Relaxed structures from a DFT study of one Fe atom on free-standing monolayer 1H-MoSe2 with one Mo vacancy

They can include metastable forms and reference structures, such as a clean host or a free molecule. Learned potentials proposed many of the starting structures, and made any amorphous part.

A slab (FeMo26Se54), relaxed in r2SCAN+rVV10:
81
Lattice="14.8664 8.5831 0 -14.8664 8.5831 0 0 0 17" pbc="T T F"
Se -4.951 4.742 6.841
Se -1.643 4.751 6.837
Se 1.662 4.761 6.834
Se 4.957 4.76 6.843
Se -9.922 7.615 6.835
Se -6.61 7.604 6.841
Se -3.303 7.603 6.842
Se 0.002 7.612 6.843
Se 3.303 7.622 6.838
Se 6.602 7.617 6.842
Se 9.892 7.596 6.836
Se -11.544 10.492 6.829
Se -8.256 10.466 6.843
Se -4.96 10.458 6.841
Se -1.654 10.465 6.839
Se 1.65 10.477 6.841
Se 4.952 10.482 6.843
Se 8.263 10.473 6.841
Se 11.586 10.46 6.849
Se -6.618 13.325 6.841
Se -3.332 13.308 6.83
Se -0.006 13.334 6.847
Se 3.303 13.344 6.831
Se 6.605 13.336 6.845
Se 0.026 1.868 6.875
Se -1.669 16.163 6.869
Se 1.588 16.237 6.904
Mo -1.627 2.858 8.499
Mo 1.707 2.867 8.499
Mo -6.604 5.7 8.5
Mo -3.3 5.697 8.499
Mo 0.005 5.703 8.499
Mo 3.304 5.722 8.5
Mo 6.606 5.709 8.5
Mo 11.532 8.537 8.501
Mo -11.533 8.613 8.501
Mo -8.262 8.555 8.5
Mo -4.958 8.553 8.5
Mo -1.653 8.562 8.499
Mo 1.654 8.571 8.499
Mo 4.951 8.574 8.5
Mo 8.255 8.566 8.5
Mo -9.902 11.433 8.5
Mo -6.607 11.418 8.5
Mo -3.31 11.411 8.5
Mo -0.005 11.42 8.499
Mo 3.297 11.439 8.5
Mo 6.609 11.427 8.5
Mo 9.919 11.418 8.5
Mo -1.702 14.249 8.499
Mo -4.968 14.273 8.5
Mo 1.668 14.28 8.499
Mo 4.945 14.293 8.5
Fe -0.073 16.967 8.501
Se 0.026 1.866 10.121
Se -1.669 16.162 10.132
Se 1.589 16.236 10.098
Se -4.951 4.742 10.158
Se -1.643 4.751 10.161
Se 1.661 4.761 10.164
Se 4.957 4.761 10.157
Se -9.921 7.614 10.166
Se -6.61 7.604 10.159
Se -3.303 7.603 10.157
Se 0.002 7.611 10.155
Se 3.303 7.622 10.162
Se 6.602 7.617 10.158
Se 9.891 7.596 10.164
Se -11.544 10.492 10.171
Se -8.256 10.466 10.157
Se -4.96 10.458 10.159
Se -1.653 10.465 10.16
Se 1.649 10.476 10.158
Se 4.952 10.482 10.156
Se 8.263 10.473 10.159
Se 11.587 10.461 10.151
Se -6.618 13.325 10.159
Se -3.332 13.308 10.169
Se -0.006 13.334 10.152
Se 3.303 13.344 10.168
Se 6.605 13.336 10.155

A slab (FeMo26Se54), relaxed in r2SCAN+rVV10:
81
Lattice="14.8664 8.5831 0 -14.8664 8.5831 0 0 0 17" pbc="T T F"
Se -3.289 1.898 6.849
Se 3.326 1.924 6.829
Se -8.267 4.773 6.848
Se -4.955 4.763 6.842
Se -1.643 4.775 6.832
Se 1.656 4.779 6.83
Se 4.963 4.776 6.843
Se -9.93 7.631 6.83
Se -6.614 7.626 6.841
Se -3.307 7.622 6.843
Se 0.003 7.629 6.844
Se 3.31 7.633 6.84
Se 6.612 7.635 6.843
Se 9.909 7.617 6.832
Se -8.252 10.485 6.843
Se -4.955 10.482 6.84
Se -1.655 10.479 6.843
Se 1.66 10.486 6.843
Se 4.955 10.497 6.841
Se 8.263 10.492 6.842
Se -6.606 13.348 6.844
Se -3.311 13.341 6.83
Se -0.003 13.323 6.829
Se 3.292 13.366 6.83
Se 0.016 1.869 6.912
Se -1.612 16.217 6.912
Se -13.343 7.703 6.956
Fe -0.112 0.064 8.5
Mo -4.951 2.858 8.501
Mo -1.643 2.893 8.501
Mo 1.716 2.895 8.5
Mo -9.931 5.733 8.499
Mo -6.607 5.721 8.5
Mo -3.3 5.714 8.5
Mo 0.004 5.72 8.5
Mo 3.304 5.729 8.5
Mo 6.612 5.728 8.5
Mo -11.535 8.623 8.5
Mo -8.269 8.574 8.499
Mo -4.96 8.577 8.5
Mo -1.655 8.575 8.5
Mo 1.66 8.581 8.5
Mo 4.958 8.589 8.5
Mo 8.268 8.583 8.5
Mo 11.539 8.559 8.501
Mo -9.897 11.449 8.5
Mo -6.602 11.438 8.5
Mo -3.31 11.439 8.5
Mo 0.002 11.429 8.5
Mo 6.608 11.443 8.5
Mo 3.306 11.457 8.499
Mo -1.65 14.231 8.5
Mo -4.952 14.302 8.5
Mo 1.63 14.26 8.5
Se -13.343 7.703 10.043
Se 0.016 1.869 10.088
Se -1.611 16.217 10.088
Se -3.289 1.898 10.152
Se 3.326 1.923 10.171
Se -8.268 4.773 10.151
Se -4.955 4.764 10.158
Se -1.643 4.776 10.169
Se 1.657 4.779 10.17
Se 4.963 4.776 10.156
Se -9.929 7.631 10.169
Se -6.614 7.626 10.158
Se -3.307 7.622 10.157
Se 0.003 7.63 10.156
Se 3.31 7.633 10.159
Se 6.611 7.635 10.157
Se 9.909 7.617 10.169
Se -8.251 10.485 10.156
Se -4.956 10.482 10.159
Se -1.655 10.479 10.156
Se 1.66 10.486 10.156
Se 4.955 10.497 10.158
Se 8.263 10.492 10.158
Se -6.606 13.348 10.156
Se -3.311 13.341 10.17
Se -0.003 13.323 10.171
Se 3.293 13.366 10.169

A slab (FeMo26Se54), relaxed in r2SCAN+rVV10:
81
Lattice="14.8664 8.5831 0 -14.8664 8.5831 0 0 0 17" pbc="T T F"
Se -8.258 4.772 6.844
Se -4.956 4.778 6.843
Se -1.646 4.751 6.83
Se 1.643 4.752 6.83
Se 4.954 4.779 6.843
Se 8.256 4.773 6.844
Se -9.899 7.63 6.829
Se -6.601 7.635 6.84
Se -3.298 7.626 6.841
Se -0.002 7.621 6.848
Se 3.296 7.626 6.841
Se 6.599 7.635 6.84
Se 9.896 7.63 6.83
Se -11.538 10.503 6.829
Se -8.249 10.495 6.843
Se -4.948 10.493 6.842
Se -1.65 10.495 6.841
Se 1.647 10.495 6.841
Se 4.946 10.493 6.843
Se 8.246 10.494 6.843
Se 11.535 10.503 6.83
Se -3.316 13.357 6.831
Se -0.001 13.37 6.847
Se 3.314 13.357 6.831
Se -13.239 7.663 6.911
Se 13.238 7.664 6.911
Se -0.001 1.76 6.957
Mo -4.969 2.871 8.5
Mo -1.703 2.865 8.5
Mo 1.7 2.865 8.5
Mo 4.966 2.871 8.5
Mo -9.912 5.728 8.499
Mo -6.606 5.731 8.5
Mo -3.292 5.719 8.5
Mo -0.001 5.7 8.5
Mo 3.29 5.719 8.499
Mo 6.603 5.731 8.5
Mo 9.909 5.728 8.5
Mo -11.501 8.623 8.499
Mo -8.252 8.582 8.499
Mo -4.949 8.584 8.499
Mo -1.653 8.585 8.499
Mo 1.65 8.585 8.499
Mo 4.946 8.584 8.499
Mo 8.25 8.582 8.5
Mo 11.498 8.623 8.5
Mo -6.6 11.447 8.499
Mo 6.598 11.447 8.5
Mo -3.3 11.454 8.499
Mo -0.001 11.451 8.499
Mo 3.297 11.454 8.499
Mo -1.686 14.298 8.499
Mo 1.683 14.298 8.499
Fe 0 17.039 8.499
Se -0.001 1.759 10.043
Se -13.239 7.663 10.088
Se 13.238 7.664 10.087
Se -8.259 4.773 10.155
Se -4.956 4.779 10.157
Se -1.645 4.752 10.17
Se 1.643 4.752 10.17
Se 4.954 4.779 10.156
Se 8.256 4.773 10.155
Se -9.899 7.629 10.17
Se -6.601 7.635 10.159
Se -3.298 7.627 10.157
Se -0.001 7.621 10.151
Se 3.296 7.627 10.158
Se 6.598 7.635 10.159
Se 9.896 7.629 10.17
Se -11.538 10.503 10.17
Se -8.249 10.494 10.156
Se -4.948 10.493 10.156
Se -1.649 10.495 10.157
Se 1.647 10.495 10.157
Se 4.945 10.493 10.156
Se 8.246 10.494 10.157
Se 11.535 10.503 10.171
Se -3.316 13.357 10.168
Se -0.001 13.37 10.151
Se 3.314 13.357 10.168

A slab (FeMo26Se54), relaxed in r2SCAN+rVV10:
81
Lattice="14.8664 8.5831 0 -14.8664 8.5831 0 0 0 17" pbc="T T F"
Se -3.329 1.926 6.83
Se 3.286 1.901 6.849
Se -4.966 4.779 6.844
Se -1.66 4.783 6.83
Se 1.64 4.778 6.832
Se 4.953 4.766 6.843
Se 8.265 4.775 6.849
Se -9.912 7.621 6.832
Se -6.614 7.638 6.844
Se -3.313 7.636 6.841
Se -0.006 7.632 6.844
Se 3.304 7.624 6.843
Se 6.611 7.628 6.842
Se 9.927 7.634 6.83
Se -8.265 10.494 6.843
Se -4.957 10.5 6.842
Se -1.663 10.489 6.843
Se 1.653 10.482 6.843
Se 4.953 10.485 6.84
Se 8.249 10.488 6.843
Se 0 13.326 6.829
Se 3.308 13.344 6.83
Se -3.295 13.369 6.83
Se 6.603 13.351 6.844
Se -0.019 1.873 6.912
Se 1.609 16.22 6.911
Se 13.342 7.708 6.958
Fe 0.111 0.068 8.5
Mo -1.719 2.898 8.5
Mo 1.64 2.896 8.501
Mo 4.949 2.86 8.5
Mo -6.615 5.73 8.5
Mo -3.307 5.732 8.5
Mo -0.007 5.723 8.5
Mo 3.297 5.716 8.5
Mo 6.604 5.724 8.5
Mo 9.928 5.736 8.5
Mo -11.542 8.561 8.5
Mo -8.271 8.586 8.5
Mo -4.961 8.592 8.5
Mo -1.662 8.584 8.5
Mo 1.652 8.578 8.5
Mo 4.957 8.58 8.5
Mo 8.267 8.577 8.5
Mo 11.532 8.626 8.5
Mo -6.61 11.446 8.501
Mo -0.004 11.432 8.5
Mo 3.307 11.442 8.5
Mo 6.599 11.441 8.5
Mo -3.308 11.46 8.5
Mo 9.895 11.452 8.5
Mo 1.646 14.235 8.5
Mo -1.633 14.264 8.5
Mo 4.949 14.305 8.5
Se 13.342 7.707 10.043
Se -0.019 1.873 10.089
Se 1.609 16.219 10.09
Se -3.329 1.926 10.171
Se 3.286 1.901 10.152
Se -4.966 4.779 10.157
Se -1.659 4.783 10.171
Se 1.64 4.779 10.169
Se 4.952 4.766 10.158
Se 8.265 4.775 10.152
Se -9.912 7.62 10.169
Se -6.614 7.638 10.157
Se -3.313 7.636 10.16
Se -0.006 7.632 10.156
Se 3.304 7.625 10.157
Se 6.611 7.628 10.158
Se 9.927 7.634 10.171
Se -8.266 10.494 10.158
Se -4.957 10.5 10.158
Se -1.662 10.489 10.157
Se 1.653 10.482 10.157
Se 4.952 10.485 10.16
Se 8.249 10.488 10.157
Se 0 13.326 10.171
Se 3.308 13.344 10.17
Se -3.295 13.369 10.17
Se 6.603 13.351 10.156
